Relaxed point defects in NdSb3Se6 (P21/m)

Each is one defect in a periodic cell, named by the atoms that it adds and removes. Nearby atoms may have rearranged, and its site needn't be the most stable one. Unless it was free, the lattice is the bulk crystal's, which may come from another functional.

One interstitial La atom (LaNd6Sb18Se36, charge +3), loosely relaxed in r2SCAN+rVV10:
61
Lattice="12.0259 0 0.2899 0 12.045 0 -3.0856 0 11.6801" pbc="T T T"
Nd 2.187 0.991 0.399
Nd 2.28 5.022 0.354
Nd 2.192 9.047 0.39
Se 4.495 2.999 0.707
Se 4.496 7.034 0.7
Se 4.491 11.035 0.83
Se 11.283 0.989 1.537
Se 11.348 5.015 1.521
Se 11.29 9.037 1.527
Sb 6.69 1.008 2.018
Sb 6.644 5.021 2.021
Sb 6.689 9.027 2.021
Se 8.347 3.039 2.617
Se 8.351 6.997 2.616
Se 8.35 11.04 2.619
Se 1.972 3.012 2.698
Se 1.976 7.031 2.694
Se 1.934 11.04 2.693
Sb -0.604 11.038 3.329
Sb -0.554 3.125 3.385
Sb -0.551 6.925 3.372
Sb 2.706 1.009 5.038
Sb 2.703 5.013 5.02
Sb 2.697 9.027 5.043
Se 5.859 1.001 5.095
Se 5.876 5.019 5.081
Se 5.861 9.049 5.1
Se -0.003 1.04 5.275
Se -0.006 5.018 5.313
Se -0.003 8.98 5.291
Se 8.761 3.06 6.509
Se 8.762 6.987 6.495
Se 8.861 11.051 6.478
Se 2.899 3.012 6.808
Se 2.906 7.011 6.807
Sb 6.023 3.023 6.857
Sb 6.018 7.016 6.856
Se 2.799 11.041 6.869
Sb 6.234 11.046 6.854
La -0.328 11.054 7.515
Sb 9.365 1.28 8.411
Sb 9.408 5.036 8.357
Sb 9.349 8.786 8.385
Se 6.946 1.016 9.214
Se 6.947 5.017 9.221
Se 6.935 9.023 9.206
Se 0.675 5.02 9.296
Se 0.747 9.006 9.446
Se 0.743 1.037 9.452
Sb 2.415 3.105 9.966
Sb 2.417 6.928 9.959
Sb 2.482 11.038 10.148
Se -2.191 11.044 10.227
Se -2.352 3.022 10.307
Se -2.337 7.031 10.294
Se 4.502 1.002 11.218
Se 4.46 5.022 11.222
Se 4.504 9.047 11.222
Nd 6.741 3.001 11.521
Nd 6.748 7.026 11.516
Nd 6.83 11.039 11.501

One interstitial La atom (LaNd6Sb18Se36, charge +1), loosely relaxed in r2SCAN+rVV10:
61
Lattice="12.0259 0 0.2899 0 12.045 0 -3.0856 0 11.6801" pbc="T T T"
Nd 2.254 0.913 0.445
Nd 2.218 4.9 0.441
Nd 2.22 8.998 0.463
Se 4.585 2.904 0.627
Se 4.546 10.953 0.645
Se 4.519 6.94 0.732
Se 11.308 4.929 1.534
Se 11.272 8.942 1.519
Se 11.304 0.924 1.593
Sb 6.465 0.977 1.767
Sb 6.528 5.106 1.947
Sb 6.687 8.938 1.954
Se 8.239 2.955 2.441
Se 8.329 10.982 2.518
Se 8.324 6.952 2.614
Se 2.241 2.891 2.723
Se 1.961 6.922 2.682
Se 2.019 10.917 2.764
Sb -0.397 2.835 3.584
Sb -0.484 6.828 3.605
La -0.873 10.88 3.556
Sb 8.968 1.446 4.558
Sb 2.817 0.876 4.891
Sb 2.731 8.935 5.036
Se 5.921 0.989 5.105
Sb 2.817 4.939 5.071
Se 6.006 4.919 5.123
Se 6.028 8.944 5.052
Se 0.189 0.998 5.424
Se 0.114 4.913 5.423
Se 0.114 8.753 5.49
Se 8.991 10.997 6.519
Se 8.849 3.017 6.631
Se 8.957 6.983 6.572
Se 3.045 2.923 6.769
Se 3.086 10.935 6.768
Sb 6.161 10.952 6.802
Se 3.102 6.925 6.871
Sb 6.202 6.954 6.851
Sb 6.036 2.932 6.962
Sb 9.544 8.984 8.391
Sb 9.614 0.95 8.507
Sb 9.601 5.189 8.555
Se 7.084 0.919 9.188
Se 7.065 4.949 9.192
Se 7.045 8.976 9.169
Se 0.698 0.913 9.313
Se 0.669 4.948 9.346
Se 0.656 8.921 9.357
Sb 2.401 2.923 9.811
Sb 2.354 6.939 9.903
Sb 2.371 10.934 9.866
Se -2.211 2.921 10.335
Se -2.282 6.968 10.332
Se -2.241 10.984 10.339
Se 4.534 0.947 11.118
Se 4.527 4.917 11.246
Se 4.547 8.957 11.185
Nd 6.902 2.935 11.498
Nd 6.792 6.932 11.532
Nd 6.836 10.961 11.48

One interstitial La atom (LaNd6Sb18Se36, charge +2, atomic moments summing to 0.5 μB), loosely relaxed in r2SCAN+rVV10:
61
Lattice="12.0259 0 0.2899 0 12.045 0 -3.0856 0 11.6801" pbc="T T T"
Nd 2.226 0.904 0.432
Nd 2.213 4.918 0.419
Nd 2.226 8.998 0.464
Se 4.543 10.961 0.646
Se 4.547 2.905 0.676
Se 4.529 6.936 0.723
Se 11.313 4.924 1.541
Se 11.277 8.935 1.526
Se 11.286 0.917 1.585
Sb 6.47 0.945 1.732
Sb 6.52 5.104 1.952
Sb 6.672 8.92 1.962
Se 8.234 2.939 2.462
Se 8.321 10.98 2.515
Se 8.322 6.949 2.62
Se 2.111 2.916 2.693
Se 1.989 6.929 2.695
Se 2.028 10.931 2.778
La -0.869 10.889 3.549
Sb -0.388 2.919 3.573
Sb -0.459 6.853 3.607
Sb 8.878 1.391 4.563
Sb 2.779 0.858 4.934
Sb 2.744 8.947 5.017
Se 6 0.987 5.053
Sb 2.875 4.946 5.096
Se 6.03 4.932 5.122
Se 6.033 8.94 5.057
Se 0.179 1.029 5.427
Se 0.154 4.908 5.42
Se 0.127 8.765 5.49
Se 9.003 10.981 6.516
Se 8.897 3.01 6.613
Se 8.964 6.975 6.569
Se 3.097 2.905 6.801
Se 3.105 10.949 6.768
Sb 6.215 10.931 6.804
Sb 6.084 2.963 6.942
Se 3.111 6.929 6.862
Sb 6.216 6.966 6.863
Sb 9.548 8.955 8.396
Sb 9.622 0.943 8.54
Sb 9.58 5.186 8.564
Se 7.086 0.919 9.181
Se 7.041 4.944 9.185
Se 7.037 8.98 9.152
Se 0.689 0.914 9.304
Se 0.657 4.953 9.33
Se 0.653 8.915 9.356
Sb 2.358 2.925 9.85
Sb 2.353 6.937 9.896
Sb 2.365 10.934 9.866
Se -2.22 2.924 10.328
Se -2.313 6.974 10.329
Se -2.247 10.972 10.332
Se 4.534 0.944 11.09
Se 4.539 8.965 11.196
Se 4.525 4.897 11.26
Nd 6.896 2.921 11.498
Nd 6.763 6.932 11.542
Nd 6.837 10.966 11.476

One interstitial La atom (LaNd6Sb18Se36, charge +3), relaxed in HSE06:
61
Lattice="12.0259 0 0.2899 0 12.045 0 -3.0856 0 11.6801" pbc="T T T"
Nd 2.187 0.977 0.387
Nd 2.286 5.023 0.35
Nd 2.195 9.061 0.376
Se 4.48 2.998 0.693
Se 4.483 7.034 0.688
Se 4.49 11.035 0.834
Se 11.297 0.989 1.515
Se 11.359 5.014 1.499
Se 11.305 9.036 1.504
Sb 6.727 1.012 2
Sb 6.681 5.021 1.994
Sb 6.727 9.03 2.003
Se 8.358 3.042 2.589
Se 1.974 7.042 2.645
Se 8.36 6.996 2.586
Se 1.93 11.04 2.647
Se 8.359 11.043 2.591
Se 1.97 3.002 2.651
Sb -0.518 3.12 3.339
Sb -0.516 6.927 3.324
Sb -0.576 11.036 3.272
Sb 2.68 1.008 5.043
Sb 2.702 5.016 5.004
Sb 2.673 9.029 5.044
Se 5.883 1.006 5.147
Se 5.92 5.02 5.138
Se 5.883 9.043 5.15
Se 0.015 1.01 5.225
Se 0.032 5.019 5.234
Se 0.014 9.01 5.241
Se 8.856 11.044 6.539
Se 8.738 3.069 6.594
Se 8.734 6.977 6.584
Se 2.877 3.02 6.758
Se 2.884 7.008 6.758
Se 2.753 11.04 6.84
Sb 6.031 3.018 6.874
Sb 6.023 7.022 6.872
Sb 6.255 11.044 6.865
La -0.357 11.057 7.489
Sb 9.374 5.037 8.423
Sb 9.344 8.774 8.446
Sb 9.362 1.294 8.469
Se 6.965 1.008 9.263
Se 0.668 5.019 9.306
Se 6.947 5.02 9.279
Se 6.952 9.028 9.257
Se 0.725 1.005 9.448
Se 0.726 9.039 9.434
Sb 2.359 3.09 9.978
Sb 2.359 6.944 9.971
Se -2.167 11.042 10.227
Sb 2.442 11.035 10.173
Se -2.365 3.014 10.333
Se -2.354 7.037 10.319
Se 4.504 0.992 11.225
Se 4.45 5.024 11.218
Se 4.505 9.055 11.229
Nd 6.734 2.993 11.526
Nd 6.741 7.031 11.523
Nd 6.844 11.038 11.511

One interstitial La atom (LaNd6Sb18Se36, charge +2, atomic moments summing to 0.5 μB), relaxed in HSE06:
61
Lattice="12.0259 0 0.2899 0 12.045 0 -3.0856 0 11.6801" pbc="T T T"
Nd 2.184 0.979 0.391
Nd 2.291 5.026 0.356
Nd 2.193 9.062 0.382
Se 4.485 3.004 0.683
Se 4.491 7.034 0.679
Se 4.495 11.035 0.825
Se 11.285 0.994 1.507
Se 11.361 5.019 1.503
Se 11.295 9.034 1.492
Sb 6.718 1.017 2.011
Sb 6.658 5.028 2.005
Sb 6.707 9.032 2.014
Se 1.96 3.004 2.646
Se 8.348 3.052 2.583
Se 1.964 7.043 2.643
Se 8.348 7.001 2.579
Se 1.921 11.043 2.638
Se 8.344 11.046 2.59
Sb -0.53 3.121 3.332
Sb -0.528 6.923 3.323
Sb -0.581 11.03 3.279
Sb 2.704 1.008 5.042
Sb 2.737 5.014 4.986
Sb 2.704 9.031 5.042
Se 0.015 0.998 5.214
Se 5.858 1.005 5.154
Se 0.038 5.019 5.21
Se 5.887 5.027 5.156
Se 0.019 9.023 5.23
Se 5.858 9.06 5.166
Se 8.738 3.065 6.613
Se 8.738 6.977 6.602
Se 8.851 11.039 6.559
Se 2.899 3.018 6.741
Se 2.915 7.003 6.741
Se 2.782 11.034 6.83
Sb 6.002 3.016 6.869
Sb 5.985 7.023 6.885
Sb 6.227 11.046 6.862
La -0.356 11.057 7.481
Sb 9.381 5.042 8.418
Sb 9.374 1.298 8.48
Sb 9.358 8.767 8.451
Se 6.981 1.004 9.276
Se 0.677 5.016 9.308
Se 6.954 5.012 9.287
Se 6.964 9.027 9.263
Se 0.735 9.037 9.441
Se 0.736 1.001 9.453
Sb 2.374 3.093 9.963
Sb 2.378 6.938 9.956
Se -2.161 11.041 10.243
Sb 2.447 11.032 10.156
Se -2.352 3.01 10.345
Se -2.338 7.033 10.329
Se 4.499 0.988 11.231
Se 4.437 5.022 11.221
Se 4.499 9.054 11.236
Nd 6.734 2.989 11.52
Nd 6.741 7.029 11.511
Nd 6.84 11.035 11.511

One interstitial La atom (LaNd6Sb18Se36, charge +1), relaxed in HSE06:
61
Lattice="12.0259 0 0.2899 0 12.045 0 -3.0856 0 11.6801" pbc="T T T"
Nd 2.228 4.872 0.44
Nd 2.214 9.003 0.45
Nd 2.269 0.907 0.479
Se 4.623 2.888 0.567
Se 4.526 10.934 0.627
Se 4.543 6.919 0.704
Se 11.315 4.914 1.519
Se 11.291 8.951 1.485
Se 11.286 0.93 1.633
Sb 6.474 0.978 1.787
Sb 6.507 5.17 1.885
Sb 6.754 8.964 1.916
Se 8.188 2.947 2.458
Se 8.332 10.983 2.501
Se 1.974 6.915 2.62
Se 8.329 6.96 2.573
Se 2.432 2.881 2.7
Se 1.986 10.909 2.718
Sb -0.323 2.864 3.509
Sb -0.438 6.819 3.548
La -0.895 10.877 3.505
Sb 9.141 1.686 4.547
Sb 2.796 0.875 4.838
Sb 2.802 4.934 5.028
Sb 2.708 8.944 5.041
Se 5.984 0.948 5.13
Se 6.036 8.928 5.117
Se 5.99 4.941 5.174
Se 0.186 1.016 5.337
Se 0.13 4.929 5.352
Se 0.105 8.75 5.419
Se 8.904 6.991 6.643
Se 8.918 10.972 6.597
Se 3.03 2.907 6.671
Se 8.757 3.023 6.676
Se 3.032 10.934 6.72
Se 3.064 6.926 6.817
Sb 6.167 10.935 6.82
Sb 6.02 2.918 6.912
Sb 6.163 6.95 6.896
Sb 9.475 9.035 8.338
Sb 9.578 5.242 8.62
Sb 9.579 0.928 8.672
Se 7.057 8.975 9.242
Se 0.7 0.904 9.343
Se 7.067 0.923 9.272
Se 7.081 4.93 9.253
Se 0.681 4.903 9.368
Se 0.649 8.902 9.391
Sb 2.419 2.89 9.806
Sb 2.324 6.913 9.89
Sb 2.338 10.917 9.879
Se -2.222 2.884 10.387
Se -2.268 6.932 10.374
Se -2.272 11.023 10.365
Se 4.534 0.943 11.169
Se 4.557 8.939 11.167
Se 4.545 4.911 11.259
Nd 6.899 2.918 11.545
Nd 6.822 6.925 11.535
Nd 6.813 10.954 11.503
